Relaxed crystal structures

TlAlS2 (I4/mcm), relaxed in r2SCAN:
{"group": "I4/mcm", "cell": {"a": 7.894, "c": 6.127}, "sites": [["Tl", "4a", 0, 0, 0.25], ["Al", "4b", 0, 0.5, 0.25], ["S", "8h", 0.1514, 0.6514, 0]]}

KAlS2 (I4/mcm), relaxed in r2SCAN:
{"group": "I4/mcm", "cell": {"a": 7.747, "c": 6.136}, "sites": [["K", "4a", 0, 0, 0.25], ["Al", "4b", 0, 0.5, 0.25], ["S", "8h", 0.154, 0.654, 0]]}

K3AlS3 (C2/m), relaxed in r2SCAN:
{"group": "C2/m", "cell": {"a": 8.436, "b": 12.911, "c": 7.499, "beta": 102.2}, "sites": [["K", "4g", 0, 0.2511, 0], ["K", "4h", 0, 0.1811, 0.5], ["K", "4i", 0.6107, 0, 0.3565], ["Al", "4i", 0.1661, 0, 0.1465], ["S", "8j", 0.2923, 0.1421, 0.2704], ["S", "4i", 0.1031, 0, 0.8306]]}

Cs3AlS3 (C2/m), relaxed in r2SCAN:
{"group": "C2/m", "cell": {"a": 9.131, "b": 13.674, "c": 8.221, "beta": 105.58}, "sites": [["Cs", "4g", 0, 0.2643, 0], ["Cs", "4h", 0, 0.1805, 0.5], ["Cs", "4i", 0.6164, 0, 0.3476], ["Al", "4i", 0.1557, 0, 0.1468], ["S", "8j", 0.279, 0.1336, 0.2695], ["S", "4i", 0.0991, 0, 0.8538]]}

Rb3AlS3 (C2/m), relaxed in r2SCAN:
{"group": "C2/m", "cell": {"a": 8.761, "b": 13.294, "c": 7.811, "beta": 103.61}, "sites": [["Rb", "4g", 0, 0.2572, 0], ["Rb", "4h", 0, 0.1809, 0.5], ["Rb", "4i", 0.6135, 0, 0.3528], ["Al", "4i", 0.1611, 0, 0.1466], ["S", "8j", 0.2859, 0.1379, 0.2694], ["S", "4i", 0.1008, 0, 0.8409]]}

AuAlS2 (I-42d), relaxed in r2SCAN:
{"group": "I-42d", "cell": {"a": 5.622, "c": 10.544}, "sites": [["Au", "4a", 0, 0, 0], ["Al", "4b", 0, 0, 0.5], ["S", "8d", 0.289, 0.25, 0.125]]}
